Relaxed surfaces of NiFe3 (P4/mmm)

Miller indices refer to the conventional cell with roughly a = 2.5 Å, c = 7.2 Å. A slab's termination, or an adsorbate's site, needn't be the most stable one. Unless it was free, the lattice is the bulk crystal's, which may come from another functional.

A (001) slab (6 Fe and 2 Ni atoms, net moment 18.4 μB), relaxed in r2SCAN with the first 4 atoms held:
8
Lattice="2.498 0 0 0 2.498 0 0 0 27.0532" pbc="T T F"
Ni 0 0 10.786
Fe 1.249 1.249 12.552
Fe 0 0 14.501
Fe 1.249 1.249 16.45
Fe 0 0 7.102
Fe 1.249 1.249 9.008
Ni 0 0 18.224
Fe 1.249 1.249 19.975

A (407) slab (60 Fe and 20 Ni atoms, net moment 185.6 μB), relaxed in r2SCAN:
80
Lattice="2.498 0 0 0 33.2892 0 0 0 25.2924" pbc="T T F"
Fe 0 3.275 7.219
Fe 1.249 1.04 7.337
Fe 1.249 17.77 7.48
Ni 0 15.609 7.702
Ni 0 32.219 7.688
Fe 1.249 13.485 7.941
Fe 1.249 30.104 7.9
Fe 0 11.151 8.312
Fe 0 27.771 8.275
Fe 1.249 8.834 8.437
Fe 1.249 25.474 8.406
Ni 0 6.675 8.718
Ni 0 23.336 8.712
Fe 1.249 21.19 8.884
Fe 1.249 4.566 9.007
Fe 0 18.947 9.276
Fe 0 2.186 9.35
Fe 1.249 16.58 9.568
Fe 1.249 33.156 9.576
Ni 0 30.973 9.842
Ni 0 14.385 9.867
Fe 1.249 28.874 10.227
Fe 1.249 12.28 10.263
Fe 0 9.966 10.478
Fe 0 26.564 10.451
Fe 1.249 7.656 10.615
Fe 1.249 24.269 10.617
Ni 0 22.09 10.848
Ni 0 5.493 10.925
Fe 1.249 20.009 11.246
Fe 1.249 3.373 11.297
Fe 0 1.059 11.55
Fe 0 17.728 11.538
Fe 1.249 15.421 11.769
Fe 1.249 32.025 11.765
Ni 0 29.885 12.111
Ni 0 13.298 12.155
Fe 1.249 11.161 12.502
Fe 1.249 27.746 12.469
Fe 0 8.853 12.65
Fe 0 25.448 12.643
Fe 1.249 6.555 12.823
Fe 1.249 23.14 12.79
Ni 0 21.003 13.137
Ni 0 4.417 13.182
Fe 1.249 2.276 13.527
Fe 1.249 18.88 13.523
Fe 0 33.242 13.743
Fe 0 16.573 13.754
Fe 1.249 14.292 14.047
Fe 1.249 30.928 13.995
Ni 0 12.211 14.444
Ni 0 28.808 14.367
Fe 1.249 10.032 14.676
Fe 1.249 26.645 14.677
Fe 0 7.737 14.841
Fe 0 24.335 14.814
Fe 1.249 22.021 15.03
Fe 1.249 5.427 15.065
Ni 0 19.916 15.425
Ni 0 3.328 15.45
Fe 1.249 1.145 15.717
Fe 1.249 17.721 15.724
Fe 0 32.115 15.942
Fe 0 15.354 16.016
Fe 1.249 29.735 16.285
Fe 1.249 13.111 16.409
Ni 0 10.965 16.58
Ni 0 27.626 16.574
Fe 1.249 8.827 16.886
Fe 1.249 25.468 16.856
Fe 0 6.531 17.018
Fe 0 23.15 16.981
Fe 1.249 4.197 17.392
Fe 1.249 20.816 17.351
Ni 0 2.082 17.605
Ni 0 18.692 17.591
Fe 1.249 16.531 17.813
Fe 1.249 33.261 17.955
Fe 0 31.026 18.073

A (103) slab (36 Fe and 12 Ni atoms, net moment 111.3 μB), relaxed in r2SCAN:
48
Lattice="2.498 0 0 0 21.1073 0 0 0 24.6933" pbc="T T F"
Fe 0 2.894 7.241
Fe 1.249 5.085 7.617
Fe 1.249 15.623 7.697
Ni 0 17.705 8.017
Ni 0 7.166 8.08
Fe 1.249 19.808 8.187
Fe 1.249 9.281 8.319
Fe 0 0.841 8.766
Fe 0 11.482 8.775
Fe 1.249 13.642 9.292
Fe 1.249 3.099 9.373
Ni 0 5.24 9.73
Ni 0 15.788 9.747
Fe 1.249 7.385 10.145
Fe 1.249 17.948 10.065
Fe 0 20.194 10.487
Fe 0 9.645 10.553
Fe 1.249 1.315 11.078
Fe 1.249 11.919 11.056
Ni 0 3.455 11.478
Ni 0 14.035 11.483
Fe 1.249 5.577 11.901
Fe 1.249 16.163 11.888
Fe 0 18.421 12.303
Fe 0 7.83 12.39
Fe 1.249 10.088 12.805
Fe 1.249 20.674 12.792
Ni 0 1.688 13.215
Ni 0 12.216 13.21
Fe 1.249 3.829 13.615
Fe 1.249 14.332 13.637
Fe 0 16.606 14.14
Fe 0 6.057 14.206
Fe 1.249 18.865 14.549
Fe 1.249 8.302 14.628
Ni 0 10.463 14.946
Ni 0 21.011 14.964
Fe 1.249 2.044 15.321
Fe 1.249 12.609 15.402
Fe 0 4.302 15.927
Fe 0 14.769 15.919
Fe 1.249 16.97 16.374
Fe 1.249 6.442 16.507
Ni 0 19.085 16.613
Ni 0 8.546 16.677
Fe 1.249 10.627 16.997
Fe 1.249 0.058 17.076
Fe 0 2.249 17.453
